Relaxed structures from a DFT study of these cases:
- tricarbonyl(2,3-dimethylbutadiene)ruthenium adsorbed on a full inhibitor layer of butanal (bound by butanal → C4H8O*; 0.9 per nm²) on amorphous Si3N4 with 4.3 NH2 and 4.3 NH per nm²
- the reaction Ru(dmbd)(CO)3 → RuC9H10O3(NH2)* (in which the surface's Si-N bond parts, with what it took from the surface in brackets; Ru(dmbd)(CO)3 = tricarbonyl(2,3-dimethylbutadiene)ruthenium) at a full inhibitor layer of butanal (bound by butanal → C4H8O*; 0.9 per nm²) on amorphous Si3N4 with 4.3 NH2 and 4.3 NH per nm²
- the reaction Ru(dmbd)(CO)3 → Ru(dmbd)(CO)2* + CO (Ru(dmbd)(CO)3 = tricarbonyl(2,3-dimethylbutadiene)ruthenium) at a full inhibitor layer of butanal (bound by butanal → C4H8O*; 0.9 per nm²) on amorphous Si3N4 with 4.3 NH2 and 4.3 NH per nm²
- the reaction [C4H8O]* + Ru(dmbd)(CO)3 → [C4H8O]Ru(dmbd)(CO)2* + CO (Ru(dmbd)(CO)3 = tricarbonyl(2,3-dimethylbutadiene)ruthenium) at a full inhibitor layer of butanal (bound by butanal → C4H8O*; 0.9 per nm²) on amorphous Si3N4 with 4.3 NH2 and 4.3 NH per nm²

They can include metastable forms and reference structures, such as a clean host or a free molecule. Learned potentials proposed many of the starting structures, and made any amorphous part.

A slab (C13H46N46O4RuSi31), relaxed in r2SCAN+rVV10 with the first 39 atoms held:
141
Lattice="10.7284 0 0 0.5929 10.8538 0 0 0 27.5" pbc="T T F"
H 2.188 4.547 6
H 5.754 2.33 6.18
H 10.494 4.261 6.169
H 3.997 7.335 6.398
H 6.981 8.052 6.417
H 3.483 2.948 6.589
H 6.258 10.457 6.727
H 5.228 4.859 6.786
Si 1.007 4.577 6.898
H 1.956 8.568 7.009
H 10.335 1.802 7.178
N 3.734 6.919 7.282
Si 5.192 1.868 7.478
N 3.711 2.662 7.536
N 8.811 6.255 7.483
H 2.967 10.382 7.474
N 5.474 0.144 7.553
H 8.732 0.884 7.605
H 11.187 8.916 7.608
N 0.959 6.191 7.706
Si 7.428 7.49 7.714
N 8.138 0.096 7.828
Si 4.791 5.75 7.882
Si 2.231 7.385 7.867
N 10.335 8.554 8.019
N 1.193 3.546 8.275
Si 10.277 6.88 8.401
N 3.258 10.443 8.433
Si 10.619 2.415 8.501
N 6.178 6.616 8.522
Si 6.697 0.455 8.707
N 6.376 2.136 8.839
Si 2.889 3.427 8.774
Si 9.291 9.658 8.783
Si 8.696 4.95 8.914
N 7.897 8.588 8.904
N 9.094 3.269 8.985
N 3.942 4.813 9.137
N 2.371 7.853 9.543
Si 2.243 0.806 9.608
N 0.531 1.132 9.599
Si 3.453 9.267 9.642
Si 7.489 3.038 9.836
N 9.808 5.975 9.793
N 7.281 4.754 9.906
N 4.972 8.69 9.945
N 3.074 2.265 9.999
Si 6.615 8.95 9.985
Si 6.374 6.193 10.209
N 7.143 10.544 10.313
N 9.742 10.472 10.314
Si 3.9 5.073 10.822
N 3.322 10.561 10.823
Si 10.584 0.207 11.003
Si 1.994 7.09 11.137
N 4.955 6.283 11.177
N 6.822 7.662 11.16
N 2.287 5.352 11.296
Si 8.464 10.268 11.439
N 7.802 2.466 11.466
Si 10.017 5.783 11.466
Si 3.681 2.481 11.616
N 4.673 3.797 11.583
Si 4.835 7.958 11.581
N 10.487 4.136 11.834
N 0.409 7.053 11.842
N 3.125 8.04 12.074
N 8.901 8.758 12.12
N 0.888 9.68 12.054
N 4.762 1.26 12.16
Si 9.462 2.759 12.202
N 10.516 1.386 12.293
Si 4.34 10.741 12.25
H 5.235 4.132 12.404
Si 1.432 4.287 12.416
Si 6.464 1.684 12.516
N 8.676 6.046 12.501
N 2.249 2.756 12.587
Si 7.831 7.518 12.551
Si 10.505 8.486 12.57
N 5.221 9.323 12.647
H 8.052 5.269 12.742
N 7.351 0.258 12.824
H 6.176 9.598 12.849
Si 2.309 9.31 12.98
N 2.373 0.05 13.329
Si 1.331 1.451 13.257
N 6.296 4.594 13.65
H 8.121 10.728 13.741
O 6.407 2.394 13.993
N 9.129 3.037 13.996
N 1.276 4.876 14.023
N 6.989 7.552 14.029
H 6.15 5.509 14.07
H 9.012 4.025 14.221
H 0.691 5.689 14.171
O 10.331 8.371 14.216
H 6.235 8.181 14.254
H 8.305 2.557 14.372
H 9.996 2.674 14.498
C 6.209 3.659 14.529
H 2.223 7.541 14.515
N 1.935 8.51 14.45
H 2.107 4.948 14.599
N 0.792 1.897 14.855
H 7.514 7.287 14.853
C 0.68 8.772 15.08
H 0.583 9.861 15.208
H 1.345 2.641 15.267
H 0.731 1.133 15.519
H 5.393 1.049 16.041
O 3.425 5.378 16.303
H 0.503 7.006 16.251
H 7.338 1.305 16.357
H 3.766 1.745 16.439
C 4.392 4.748 16.45
C 0.522 8.089 16.421
C 4.837 1.781 16.618
Ru 5.933 3.689 16.566
H 2.3 10.378 16.703
C 7.063 5.171 16.809
H 10.269 8.358 16.82
O 7.779 6.082 16.875
C 7.473 2.179 16.993
H 8.515 2.458 17.136
H 2.565 7.983 17.09
C 1.628 8.441 17.415
C 1.843 9.941 17.596
H 0.901 10.46 17.801
C 5.242 2.109 17.963
C 6.632 2.329 18.164
H 1.378 7.985 18.376
H 2.519 10.143 18.428
H 3.249 2.477 18.643
C 4.229 2.243 19.061
H 8.149 3.251 19.356
C 7.22 2.698 19.493
H 4.135 1.294 19.601
H 4.485 3.015 19.786
H 7.459 1.793 20.063
H 6.549 3.306 20.099

A slab (C4H36N46OSi31), relaxed in r2SCAN+rVV10 with the first 39 atoms held:
118
Lattice="10.7284 0 0 0.5929 10.8538 0 0 0 27.5" pbc="T T F"
H 2.188 4.547 6
H 5.754 2.33 6.18
H 10.494 4.261 6.169
H 3.997 7.335 6.398
H 6.981 8.052 6.417
H 3.483 2.948 6.589
H 6.258 10.457 6.727
H 5.228 4.859 6.786
Si 1.007 4.577 6.898
H 1.956 8.568 7.009
H 10.335 1.802 7.178
N 3.734 6.919 7.282
Si 5.192 1.868 7.478
N 3.711 2.662 7.536
N 8.811 6.255 7.483
H 2.967 10.382 7.474
N 5.474 0.144 7.553
H 8.732 0.884 7.605
H 11.187 8.916 7.608
N 0.959 6.191 7.706
Si 7.428 7.49 7.714
N 8.138 0.096 7.828
Si 4.791 5.75 7.882
Si 2.231 7.385 7.867
N 10.335 8.554 8.019
N 1.193 3.546 8.275
Si 10.277 6.88 8.401
N 3.258 10.443 8.433
Si 10.619 2.415 8.501
N 6.178 6.616 8.522
Si 6.697 0.455 8.707
N 6.376 2.136 8.839
Si 2.889 3.427 8.774
Si 9.291 9.658 8.783
Si 8.696 4.95 8.914
N 7.897 8.588 8.904
N 9.094 3.269 8.985
N 3.942 4.813 9.137
N 2.371 7.853 9.543
Si 2.232 0.8 9.609
N 0.521 1.126 9.6
Si 3.457 9.266 9.64
Si 7.495 3.032 9.838
N 9.799 5.988 9.795
N 7.274 4.748 9.892
N 4.975 8.682 9.95
N 3.065 2.263 9.999
Si 6.62 8.945 9.986
Si 6.382 6.186 10.204
N 7.132 10.541 10.318
N 9.728 10.455 10.331
Si 3.887 5.093 10.816
N 3.325 10.557 10.821
Si 10.559 0.223 11.016
Si 1.993 7.107 11.134
N 6.847 7.646 11.141
N 4.969 6.275 11.193
N 2.281 5.37 11.288
N 7.791 2.461 11.454
Si 10.049 5.779 11.457
Si 8.443 10.29 11.464
Si 3.647 2.461 11.62
N 4.633 3.802 11.599
Si 4.832 7.956 11.581
N 10.523 4.141 11.808
N 0.414 7.076 11.833
N 3.125 8.051 12.071
N 0.871 9.695 12.085
N 4.749 1.261 12.175
N 8.861 8.783 12.193
Si 4.344 10.731 12.246
N 10.492 1.406 12.291
Si 9.439 2.808 12.261
Si 1.446 4.289 12.41
Si 6.455 1.745 12.517
H 5.03 4.081 12.488
N 8.706 6.042 12.483
Si 7.823 7.478 12.543
N 2.235 2.739 12.605
Si 10.486 8.49 12.583
N 5.233 9.311 12.652
N 7.341 0.312 12.843
H 6.19 9.586 12.846
Si 2.305 9.319 12.986
H 8.482 5.28 13.116
N 2.385 0.05 13.327
Si 1.286 1.427 13.254
H 8.067 10.749 13.752
N 6.224 2.736 13.892
N 8.997 3.282 13.873
N 1.464 4.985 13.994
N 6.919 7.388 13.989
H 6.786 3.548 14.088
H 0.809 5.735 14.174
H 6.157 8.009 14.213
O 10.354 8.327 14.236
H 5.316 2.758 14.326
H 8.48 2.624 14.441
H 9.8 3.615 14.394
H 2.208 7.499 14.425
N 1.962 8.484 14.453
H 1.443 4.308 14.747
H 7.433 7.118 14.815
N 0.786 1.779 14.869
H 10.562 1.546 15.104
C 0.707 8.709 15.098
H 0.609 9.791 15.285
H 1.408 1.434 15.587
H 0.733 6.892 16.209
C 0.572 7.959 16.409
H 10.269 8.064 16.76
H 2.565 8.376 17.08
C 1.547 8.443 17.473
H 1.363 9.505 17.669
H 1.654 6.596 18.6
C 1.433 7.653 18.769
H 0.425 7.717 19.185
H 2.129 8.021 19.524

A slab (C13H46N46O4RuSi31), relaxed in r2SCAN+rVV10 with the first 39 atoms held:
141
Lattice="10.7284 0 0 0.5929 10.8538 0 0 0 27.5" pbc="T T F"
H 2.188 4.547 6
H 5.754 2.33 6.18
H 10.494 4.261 6.169
H 3.997 7.335 6.398
H 6.981 8.052 6.417
H 3.483 2.948 6.589
H 6.258 10.457 6.727
H 5.228 4.859 6.786
Si 1.007 4.577 6.898
H 1.956 8.568 7.009
H 10.335 1.802 7.178
N 3.734 6.919 7.282
Si 5.192 1.868 7.478
N 3.711 2.662 7.536
N 8.811 6.255 7.483
H 2.967 10.382 7.474
N 5.474 0.144 7.553
H 8.732 0.884 7.605
H 11.187 8.916 7.608
N 0.959 6.191 7.706
Si 7.428 7.49 7.714
N 8.138 0.096 7.828
Si 4.791 5.75 7.882
Si 2.231 7.385 7.867
N 10.335 8.554 8.019
N 1.193 3.546 8.275
Si 10.277 6.88 8.401
N 3.258 10.443 8.433
Si 10.619 2.415 8.501
N 6.178 6.616 8.522
Si 6.697 0.455 8.707
N 6.376 2.136 8.839
Si 2.889 3.427 8.774
Si 9.291 9.658 8.783
Si 8.696 4.95 8.914
N 7.897 8.588 8.904
N 9.094 3.269 8.985
N 3.942 4.813 9.137
N 2.371 7.853 9.543
Si 2.211 0.794 9.611
N 0.495 1.098 9.594
Si 3.469 9.262 9.632
Si 7.503 3.03 9.83
N 9.805 5.991 9.798
N 7.273 4.738 9.881
N 3.039 2.261 10.002
N 4.984 8.685 9.986
Si 6.639 8.929 10.008
Si 6.405 6.186 10.192
N 7.134 10.533 10.332
N 9.71 10.382 10.387
Si 3.886 5.126 10.818
N 3.323 10.545 10.818
Si 10.534 0.211 11.039
N 6.987 7.588 11.047
Si 1.946 7.113 11.136
N 4.997 6.295 11.204
N 2.268 5.389 11.296
N 7.818 2.47 11.443
Si 10.025 5.786 11.464
Si 8.409 10.29 11.534
Si 3.639 2.488 11.616
N 4.609 3.832 11.589
Si 4.775 7.958 11.593
N 10.514 4.156 11.81
N 11.096 7.1 11.877
N 3.089 8.032 12.063
N 4.772 1.309 12.154
N 0.841 9.703 12.164
Si 4.404 10.762 12.198
N 10.523 1.42 12.277
Si 9.458 2.799 12.267
Si 1.426 4.286 12.409
N 8.804 8.813 12.427
Si 6.479 1.792 12.509
H 5.088 4.034 12.463
N 8.68 6.017 12.494
Si 7.775 7.448 12.535
N 2.234 2.759 12.616
N 5.293 9.338 12.551
Si 10.464 8.497 12.706
N 7.4 0.405 12.888
Si 2.342 9.36 12.939
H 8.489 5.26 13.138
N 2.448 0.072 13.292
Si 1.306 1.42 13.269
H 5.504 9.17 13.525
H 7.847 10.706 13.723
N 6.214 2.932 13.77
N 6.646 7.301 13.836
N 9.065 3.223 13.911
N 1.281 4.901 14.025
H 0.921 5.84 14.137
H 6.396 6.35 14.079
H 7.038 3.368 14.168
H 9.829 3.74 14.341
O 10.47 8.307 14.425
N 2.089 8.542 14.429
H 8.787 2.456 14.514
H 5.529 2.688 14.469
H 2.361 7.567 14.453
H 2.052 4.731 14.656
H 6.882 7.826 14.687
N 0.826 1.493 14.899
H 10.779 2.033 15.24
H 8.373 5.779 15.214
C 0.934 8.828 15.17
H 0.793 9.914 15.218
O 4.966 0.276 15.434
H 1.529 1.33 15.604
H 10.066 6.131 15.837
C 3.967 0.538 15.89
C 8.997 6.179 16.002
Ru 8.7 8.447 15.96
C 8.919 10.28 15.986
O 8.511 0.569 16.067
H 1.23 7.173 16.497
H 6.454 5.976 16.631
C 0.997 8.244 16.562
C 7.185 8.768 16.876
H 3.012 8.918 16.892
H 10.744 8.33 17.055
C 8.486 6.33 17.272
C 2.045 8.967 17.401
C 7.049 5.964 17.545
O 6.2 8.989 17.457
H 1.78 10.03 17.451
H 10.78 5.046 17.738
H 7.038 4.947 17.95
H 6.569 6.613 18.274
C 10.476 5.706 18.542
C 9.358 6.435 18.466
H 2.459 7.346 18.778
C 2.167 8.399 18.807
H 8.68 8.306 19.268
H 1.216 8.462 19.341
H 0.376 5.743 19.423
H 2.919 8.938 19.384
C 8.896 7.29 19.609
H 7.977 6.899 20.053
H 9.653 7.331 20.391

A slab (C12H46N46O3RuSi31), relaxed in r2SCAN+rVV10 with the first 39 atoms held:
139
Lattice="10.7284 0 0 0.5929 10.8538 0 0 0 27.5" pbc="T T F"
H 2.188 4.547 6
H 5.754 2.33 6.18
H 10.494 4.261 6.169
H 3.997 7.335 6.398
H 6.981 8.052 6.417
H 3.483 2.948 6.589
H 6.258 10.457 6.727
H 5.228 4.859 6.786
Si 1.007 4.577 6.898
H 1.956 8.568 7.009
H 10.335 1.802 7.178
N 3.734 6.919 7.282
Si 5.192 1.868 7.478
N 3.711 2.662 7.536
N 8.811 6.255 7.483
H 2.967 10.382 7.474
N 5.474 0.144 7.553
H 8.732 0.884 7.605
H 11.187 8.916 7.608
N 0.959 6.191 7.706
Si 7.428 7.49 7.714
N 8.138 0.096 7.828
Si 4.791 5.75 7.882
Si 2.231 7.385 7.867
N 10.335 8.554 8.019
N 1.193 3.546 8.275
Si 10.277 6.88 8.401
N 3.258 10.443 8.433
Si 10.619 2.415 8.501
N 6.178 6.616 8.522
Si 6.697 0.455 8.707
N 6.376 2.136 8.839
Si 2.889 3.427 8.774
Si 9.291 9.658 8.783
Si 8.696 4.95 8.914
N 7.897 8.588 8.904
N 9.094 3.269 8.985
N 3.942 4.813 9.137
N 2.371 7.853 9.543
Si 2.21 0.793 9.612
N 0.493 1.098 9.596
Si 3.472 9.263 9.636
Si 7.502 3.031 9.831
N 9.802 5.992 9.801
N 7.272 4.737 9.878
N 3.039 2.26 10
N 4.984 8.687 10.008
Si 6.64 8.923 10.008
Si 6.402 6.184 10.188
N 7.131 10.531 10.333
N 9.707 10.376 10.393
Si 3.887 5.129 10.818
N 3.322 10.547 10.82
Si 10.532 0.213 11.042
N 7.01 7.576 11.027
Si 1.947 7.115 11.138
N 4.997 6.298 11.198
N 2.269 5.392 11.301
N 7.815 2.477 11.447
Si 10.024 5.788 11.467
Si 8.401 10.291 11.536
Si 3.642 2.489 11.612
N 4.613 3.834 11.586
Si 4.775 7.955 11.619
N 10.513 4.158 11.81
N 11.093 7.107 11.873
N 3.087 8.03 12.074
N 4.773 1.309 12.151
N 0.84 9.705 12.16
Si 4.402 10.763 12.204
N 10.523 1.423 12.283
Si 9.456 2.804 12.272
Si 1.424 4.288 12.41
N 8.782 8.812 12.442
Si 6.478 1.794 12.513
H 5.078 4.037 12.467
N 8.691 6.022 12.515
Si 7.76 7.434 12.527
N 2.238 2.764 12.61
N 5.296 9.341 12.572
Si 10.453 8.503 12.693
N 7.407 0.413 12.888
Si 2.337 9.359 12.946
H 8.523 5.283 13.188
N 2.445 0.07 13.296
Si 1.315 1.425 13.267
H 5.408 9.198 13.568
N 6.525 7.177 13.726
H 7.876 10.715 13.729
N 6.204 2.914 13.79
N 9.068 3.235 13.916
H 6.349 6.192 13.892
N 1.263 4.888 14.029
H 7.018 3.35 14.205
H 0.842 5.798 14.165
H 9.834 3.759 14.335
O 10.46 8.348 14.413
N 2.074 8.546 14.44
H 8.806 2.471 14.531
H 5.505 2.658 14.473
H 2.291 7.558 14.458
H 6.621 7.643 14.618
H 2.037 4.747 14.663
N 0.847 1.512 14.903
C 0.909 8.887 15.144
H 0.795 9.979 15.132
H 0.127 2.122 15.249
H 1.572 1.36 15.587
H 7.981 6.05 15.582
Ru 8.626 8.808 15.786
C 6.958 9.446 15.922
O 5.867 9.859 15.933
C 9.075 10.599 16.041
H 9.659 6.369 16.23
C 8.61 6.646 16.233
O 8.765 0.826 16.348
H 1.063 7.306 16.585
C 0.911 8.393 16.571
H 6.017 6.934 16.684
H 2.959 8.946 16.885
H 10.665 8.579 17.045
H 1.805 10.181 17.336
C 8.05 7.278 17.36
C 1.995 9.103 17.377
C 6.562 7.131 17.609
H 6.12 8.007 18.081
H 6.406 6.277 18.278
H 10.056 5.803 18.374
C 8.834 7.516 18.601
C 2.056 8.647 18.827
H 2.241 7.572 18.895
H 8.342 9.587 18.892
C 9.801 6.669 18.971
H 1.116 8.852 19.344
H 2.856 9.159 19.365
C 8.429 8.668 19.475
H 10.35 6.818 19.893
H 7.454 8.487 19.937
H 9.151 8.821 20.276
